Relaxed surfaces of Mo2NiB2 (P4/mbm)

Miller indices refer to the conventional cell with roughly a = 5.8 Å, c = 3.1 Å. A slab's termination, or an adsorbate's site, needn't be the most stable one. Unless it was free, the lattice is the bulk crystal's, which may come from another functional.

A (201) slab (20 B, 20 Mo and 10 Ni atoms), relaxed in r2SCAN:
50
Lattice="5.6732 0 0 0 8.541 0 0 0 24.0145" pbc="T T F"
B 3.557 2.931 7.362
B 4.953 7.202 7.362
Mo 3.841 0.664 7.62
Mo 4.669 4.934 7.62
Ni 5.638 2.529 7.756
Ni 2.872 6.8 7.756
B 2.069 2.156 7.856
B 0.767 6.426 7.856
Mo 1.002 0.126 8.086
Mo 1.834 4.396 8.086
B 4.996 0.932 9.448
B 3.514 5.203 9.448
Mo 3.831 2.887 9.603
Mo 4.679 7.157 9.603
Ni 2.835 0.462 9.939
Ni 0.001 4.732 9.939
Mo 1.041 2.365 10.134
Mo 1.796 6.635 10.134
B 0.657 0.106 10.32
B 2.179 4.376 10.32
B 5.027 3.303 11.536
B 3.483 7.574 11.536
Mo 4.677 1.022 11.702
Mo 3.832 5.292 11.702
Ni 2.837 2.889 12.007
Ni 0 7.159 12.007
Mo 1.841 0.485 12.313
Mo 0.996 4.755 12.313
B 0.646 2.474 12.478
B 2.19 6.744 12.478
B 3.494 1.401 13.695
B 5.016 5.671 13.695
Mo 4.632 3.412 13.881
Mo 3.878 7.683 13.881
Ni 5.672 1.045 14.075
Ni 2.838 5.315 14.075
Mo 1.842 2.891 14.412
Mo 0.994 7.161 14.412
B 2.159 0.574 14.566
B 0.678 4.845 14.566
Mo 3.839 1.381 15.928
Mo 4.671 5.651 15.928
B 3.604 3.621 16.159
B 4.906 7.892 16.159
Ni 0.036 3.248 16.259
Ni 2.801 7.518 16.259
Mo 1.005 0.843 16.395
Mo 1.832 5.113 16.395
B 2.116 2.846 16.653
B 0.72 7.116 16.653

A (211) slab (24 B, 24 Mo and 12 Ni atoms), relaxed in r2SCAN with the first 22 atoms held:
60
Lattice="6.5097 0 0 -3.131 7.9464 0 0 0 25.8586" pbc="T T F"
Ni 1.813 5.844 10.624
B 3.934 1.635 11.293
Mo 3.478 3.915 11.262
B -1.669 7.492 11.394
Mo 5.751 0.221 11.547
Ni -0.659 2.845 11.617
Mo -0.56 5.469 11.687
B 3.73 6.144 11.84
B 1.258 4.055 11.941
Mo 1.714 1.775 11.971
Ni 0.248 7.792 12.61
Mo 1.913 5.863 13.249
B 2.369 3.583 13.279
B -0.103 1.494 13.38
Mo 4.186 2.169 13.533
Ni 4.285 4.793 13.603
Mo -2.125 7.417 13.673
B 5.295 0.146 13.826
B -0.308 6.003 13.927
Mo 0.148 3.723 13.957
Ni 1.813 1.794 14.596
Mo 0.347 7.811 15.235
B 4.005 5.816 7.38
Mo 0.08 0.048 7.485
B 1.494 3.602 7.505
B 0.382 2.317 7.733
Mo -0.672 4.343 7.698
Ni -0.677 6.921 7.681
B 4.316 0.087 7.932
Mo 2.503 1.596 7.888
Mo 1.677 5.821 8.026
Ni 3.379 3.994 8.418
Mo 5.076 1.972 9.137
B 2.337 7.659 9.331
B -0.082 5.532 9.474
Mo -2.326 6.227 9.572
Ni 0.89 0.868 9.707
Mo 1.058 3.485 9.733
B -1.201 4.187 9.852
B 2.839 2.12 9.958
Mo 0.15 7.782 9.978
B 0.809 5.535 15.261
B 4.822 3.425 15.383
Mo 2.568 4.155 15.524
Ni 2.743 6.786 15.505
Mo -0.535 1.422 15.665
B 3.699 2.087 15.744
Mo -1.439 5.622 15.916
B -1.838 7.863 15.915
Ni 0.231 3.638 17.029
Mo 1.948 1.758 17.185
Mo 1.188 6.007 17.366
B -0.652 7.49 17.388
Ni 4.319 0.675 17.557
Mo 4.311 3.226 17.557
B 3.278 5.222 17.747
B 2.147 3.957 17.755
Mo -2.944 7.517 17.767
B -0.377 1.732 17.869
Ni -1.181 5.568 18.246

A (301) slab (28 B, 28 Mo and 14 Ni atoms), relaxed in r2SCAN with the first 25 atoms held:
70
Lattice="5.6732 0 0 0 11.1312 0 0 0 25.9118" pbc="T T F"
B 2.199 7.915 11.035
Mo 1.012 5.937 11.243
Ni 2.837 4.047 11.3
Mo 4.661 2.158 11.358
B 3.474 0.18 11.565
B 0.637 3.723 11.849
Mo 1.824 1.744 12.056
Ni 0 10.986 12.114
Mo 3.849 9.097 12.171
B 5.036 7.119 12.379
B 2.199 10.661 12.662
Ni 2.837 6.794 12.927
Mo 1.012 8.683 12.87
Mo 4.661 4.905 12.985
B 3.474 2.926 13.192
B 0.637 6.469 13.476
Ni 0 2.602 13.741
Mo 1.824 4.491 13.683
Mo 3.849 0.713 13.798
B 5.036 9.865 14.006
B 2.199 2.277 14.289
Mo 1.012 0.299 14.497
Mo 4.661 7.651 14.612
Ni 2.837 9.541 14.554
B 3.474 5.673 14.819
Mo 3.911 0.817 7.514
B 4.975 10.01 7.562
Mo 1.018 0.523 8.036
B 2.345 2.289 7.964
Ni 2.882 9.708 8.021
Mo 4.694 7.865 8.278
B 0.78 9.396 8.262
B 3.557 5.871 8.385
Mo 1.811 7.427 8.844
Ni 5.628 5.487 8.886
Mo 3.783 3.646 8.966
B 5.045 1.665 9.129
B 2.088 5.226 9.096
Mo 1.039 3.192 9.546
Ni 2.831 1.276 9.76
Mo 4.659 10.522 9.756
B 3.492 8.568 9.964
B 0.639 0.982 10.203
Mo 1.801 10.101 10.366
Mo 3.85 6.348 10.576
Ni 0.011 8.227 10.556
B 5.023 4.372 10.754
B 0.662 9.218 15.109
Ni 5.661 5.364 15.297
Mo 1.815 7.241 15.287
Mo 3.873 3.483 15.484
B 5.023 1.482 15.649
B 2.186 5.017 15.892
Ni 2.847 1.167 16.111
Mo 1.018 3.068 16.1
Mo 4.606 10.375 16.234
B 0.629 0.803 16.691
B 3.585 8.348 16.758
Mo 1.922 9.944 16.944
Mo 3.864 6.149 17.017
Ni 0.055 8.143 17.026
B 2.128 7.696 17.476
B 4.912 4.187 17.617
Mo 0.986 5.706 17.581
Mo 4.652 1.963 17.833
Ni 2.804 3.868 17.843
B 3.435 0.127 17.98
Mo 1.75 1.547 18.347
B 0.723 3.539 18.3
Ni 5.56 10.739 18.428

A (221) slab (28 B, 28 Mo and 14 Ni atoms), relaxed in r2SCAN with the first 26 atoms held:
70
Lattice="8.0231 0 0 4.0116 7.5403 0 0 0 26.0683" pbc="T T F"
B 6.017 7.521 10.859
Mo 6.017 1.615 11.259
Ni 4.012 3.272 11.622
Ni 8.023 3.272 11.622
B 9.128 7.042 11.622
B 10.93 7.042 11.622
Mo 10.029 4.929 11.985
B 6.017 6.563 12.385
Mo 0.574 0.853 12.471
Mo 3.437 0.853 12.471
B 2.006 2.684 12.557
Mo 6.017 4.318 12.957
B 5.116 2.205 13.32
B 6.919 2.205 13.32
Ni 4.012 5.975 13.32
Ni 8.023 5.975 13.32
Mo 6.017 0.092 13.683
B 2.006 1.725 14.083
Mo 3.437 3.556 14.17
Mo 8.597 3.556 14.17
B 10.029 5.387 14.256
Mo 6.017 7.021 14.656
Ni 4.012 1.138 15.019
Ni 8.023 1.138 15.019
B 5.116 4.908 15.019
B 6.919 4.908 15.019
B 10.029 6.049 7.371
Mo 4.598 0.324 7.566
Mo 7.437 0.324 7.566
B 6.017 1.965 7.556
Mo 10.029 3.81 8
B 1.144 1.66 8.138
B 2.868 1.66 8.138
Ni 4.002 5.445 8.277
Ni 8.033 5.445 8.277
Mo 6.017 7.15 8.633
Mo 4.566 2.973 8.944
Mo 7.468 2.973 8.944
B 6.017 4.856 9.01
B 6.017 1.139 9.096
Mo 10.029 6.448 9.58
Ni 4.03 0.586 9.985
Ni 8.004 0.586 9.985
B 2.905 4.321 9.966
B 9.13 4.321 9.966
Mo 2.006 2.19 10.291
B 6.017 3.877 10.611
Mo 4.59 5.681 10.763
Mo 7.445 5.681 10.763
Mo 6.017 2.776 15.398
B 10.029 4.428 15.748
Mo 3.43 6.229 15.847
Mo 8.605 6.229 15.847
B 6.017 0.506 15.948
Mo 2.006 2.282 16.265
B 1.108 0.106 16.64
B 2.903 0.106 16.64
Ni 4.166 3.834 17.079
Ni 7.868 3.834 17.079
Mo 6.017 5.526 17.063
Mo 4.557 1.352 17.557
Mo 7.477 1.352 17.557
B 6.017 3.133 17.624
B 10.029 7.133 17.568
Mo 10.029 4.819 17.864
Ni 3.931 6.447 18.243
Ni 8.104 6.447 18.243
B 2.86 2.716 18.332
B 9.175 2.716 18.332
Mo 2.006 0.655 18.559

A (111) slab (40 B, 40 Mo and 20 Ni atoms), relaxed in r2SCAN:
100
Lattice="8.0231 0 0 0 10.2535 0 0 0 27.0696" pbc="T T F"
B 1.155 8.769 7.521
B 2.857 8.769 7.521
Mo 2.006 0.546 7.8
Mo 6.017 5.692 7.865
B 6.017 7.918 7.939
B 2.006 2.875 7.969
Ni 0.064 7.212 8.445
Ni 3.948 7.212 8.445
Mo 4.567 9.708 8.55
Mo 7.468 9.708 8.55
Ni 0.029 2.035 8.573
Ni 3.983 2.035 8.573
Mo 0.547 4.579 8.615
Mo 3.464 4.579 8.615
B 6.017 1.18 9.077
B 2.006 6.239 9.079
Mo 6.017 3.436 9.416
Mo 2.006 8.535 9.568
B 1.109 0.403 9.824
B 2.903 0.403 9.824
B 5.115 5.525 9.851
B 6.919 5.525 9.851
Mo 6.017 7.652 10.133
Mo 2.006 2.537 10.181
B 2.006 4.859 10.329
B 6.017 9.982 10.337
Mo 4.583 1.394 11.009
Mo 7.451 1.394 11.009
Ni 4.027 3.957 11.039
Ni 8.008 3.957 11.039
Mo 0.569 6.524 10.991
Mo 3.443 6.524 10.991
Ni 4.066 9.087 11.032
Ni 7.969 9.087 11.032
B 6.017 3.11 11.7
B 2.006 8.209 11.762
Mo 2.006 0.253 11.941
Mo 6.017 5.411 11.948
B 1.094 2.386 12.294
B 2.918 2.386 12.294
B 5.111 7.536 12.284
B 6.924 7.536 12.284
Mo 2.006 4.508 12.627
Mo 6.017 9.65 12.65
B 6.017 1.7 12.815
B 2.006 6.805 12.836
Ni 0 0.837 13.535
Ni 4.012 0.837 13.535
Mo 4.59 3.399 13.531
Mo 7.444 3.399 13.531
Ni 0 5.963 13.535
Ni 4.012 5.963 13.535
Mo 0.579 8.528 13.538
Mo 3.433 8.528 13.538
B 6.017 5.121 14.234
B 2.006 10.226 14.254
Mo 2.006 2.276 14.419
Mo 6.017 7.419 14.443
B 1.099 4.391 14.786
B 2.912 4.391 14.786
B 5.105 9.541 14.776
B 6.929 9.541 14.776
Mo 6.017 1.42 15.129
Mo 2.006 6.516 15.121
B 6.017 3.717 15.307
B 2.006 8.817 15.37
Ni 0.055 2.84 16.037
Ni 3.957 2.84 16.037
Ni 0.015 7.969 16.031
Ni 3.996 7.969 16.031
Mo 0.572 0.279 16.061
Mo 3.44 0.279 16.061
Mo 4.581 5.403 16.079
Mo 7.454 5.403 16.079
B 2.006 1.945 16.732
B 6.017 7.067 16.741
Mo 2.006 4.275 16.937
Mo 6.017 9.39 16.889
B 5.12 1.27 17.245
B 6.914 1.27 17.245
B 1.104 6.402 17.219
B 2.908 6.402 17.219
Mo 6.017 3.392 17.502
Mo 2.006 8.49 17.653
B 2.006 0.494 17.992
B 6.017 5.688 17.991
Mo 0.555 2.219 18.52
Mo 3.456 2.219 18.52
Mo 4.559 7.348 18.454
Mo 7.476 7.348 18.454
Ni 4.04 9.891 18.496
Ni 7.994 9.891 18.496
Ni 4.075 4.714 18.624
Ni 7.96 4.714 18.624
B 2.006 4.009 19.131
B 6.017 9.052 19.1
Mo 2.006 6.234 19.205
Mo 6.017 1.127 19.27
B 5.166 3.158 19.549
B 6.868 3.158 19.549

A (211) slab (48 B, 48 Mo and 24 Ni atoms), relaxed in r2SCAN:
120
Lattice="8.541 0 0 -3.7683 12.1131 0 0 0 26.4974" pbc="T T F"
Ni 0.133 0.065 7.631
B 6.341 5.493 8.008
B 0.242 11.521 7.982
B 2.851 2.617 8.106
Mo 0.03 5.211 8.133
B 5.227 8.62 8.124
B 4.482 10.146 8.112
Mo 2.453 11.247 8.098
Ni 6.709 3.406 8.293
B 2.057 4.113 8.327
Mo 4.32 4.342 8.334
Ni 0.55 9.433 8.307
Mo -1.826 10.373 8.308
B 7.088 1.248 8.474
Mo 0.589 2.428 8.502
Mo 2.984 8.486 8.522
B 0.912 7.328 8.569
Mo -1.336 7.643 8.645
Mo 4.839 1.606 8.661
Ni 2.474 0.686 8.796
Ni 4.869 6.759 9.047
Mo 2.368 5.913 9.74
B 6.32 0.298 9.947
B 0.128 6.39 9.977
Mo 4.797 11.964 9.972
B 5.173 3.342 10.126
B -0.968 9.391 10.124
Mo 6.645 5.178 10.198
Mo 0.477 11.255 10.184
Mo 2.846 3.026 10.343
Mo 5.229 9.112 10.349
Ni 0.476 4.17 10.382
Ni 2.863 10.245 10.369
B 4.339 4.879 10.492
B -1.804 10.917 10.478
B 0.898 1.944 10.603
Mo 7.162 2.318 10.585
B 3.327 7.946 10.584
Mo 1.055 8.378 10.63
Ni 4.754 1.479 11.244
Ni -1.357 7.54 11.207
Mo 2.339 0.62 11.798
B 0.071 1.075 11.932
Mo 4.782 6.703 11.873
B 2.488 7.054 11.882
B -0.95 4.114 12.032
B 1.434 10.197 12.019
Ni 2.912 4.888 12.18
Mo 0.505 5.943 12.211
Mo 2.884 12.014 12.219
Mo -0.853 9.879 12.349
Ni -3.271 10.879 12.318
Mo 5.303 3.83 12.36
B 6.746 5.662 12.454
B 0.577 11.734 12.462
B 3.312 2.654 12.579
B 5.666 8.763 12.601
Mo 3.37 9.091 12.63
Mo 1.047 3.062 12.651
Ni 7.183 2.242 13.223
Ni 0.98 8.268 13.274
Mo -1.425 7.449 13.846
Mo 4.794 1.42 13.867
B 2.497 1.748 13.896
B 4.852 7.857 13.918
B 1.417 4.848 14.044
B 3.818 10.889 14.036
Mo 0.475 0.632 14.148
Mo 2.86 6.68 14.137
Ni -0.875 11.745 14.18
Mo -0.882 4.568 14.286
Ni 5.252 5.623 14.318
Mo 1.511 10.61 14.279
B 6.73 0.314 14.478
B 0.573 6.397 14.465
B 5.675 3.457 14.616
Mo 3.381 3.808 14.625
B -0.449 9.436 14.565
Mo -2.717 9.891 14.699
Ni 0.979 2.971 15.291
Ni 3.409 9.032 15.254
Mo 7.108 2.133 15.867
B 4.836 2.565 15.914
Mo 1.001 8.193 15.912
B -1.275 8.566 15.894
B 3.825 5.632 16.005
B -2.342 11.707 16.019
Ni 5.301 0.265 16.128
Mo 2.934 1.399 16.149
Ni -0.854 6.34 16.115
Mo 5.318 7.485 16.155
Mo 1.518 5.333 16.3
Mo 3.918 11.369 16.313
B 0.591 1.12 16.373
B 2.99 7.169 16.371
B -0.505 4.121 16.52
Mo -0.402 10.66 16.525
B 1.843 10.213 16.55
Mo 5.796 4.598 16.758
Ni 3.294 3.752 17.45
Ni -2.852 9.825 17.702
Mo 3.325 8.905 17.836
Mo 0.958 2.868 17.853
B 7.251 3.182 17.929
Mo 5.18 2.025 17.975
Mo -0.967 8.083 17.995
B 1.075 9.262 18.024
Mo 1.448 0.138 18.19
Ni 7.613 1.078 18.19
Mo 3.843 6.169 18.163
B 6.106 6.398 18.17
Ni 1.455 7.105 18.205
B 3.681 0.365 18.385
B 2.936 1.891 18.373
Mo -0.408 5.299 18.364
B 5.313 7.894 18.391
Mo 1.942 11.377 18.399
B 1.822 5.017 18.489
B 4.153 11.103 18.515
Ni -0.511 10.446 18.866
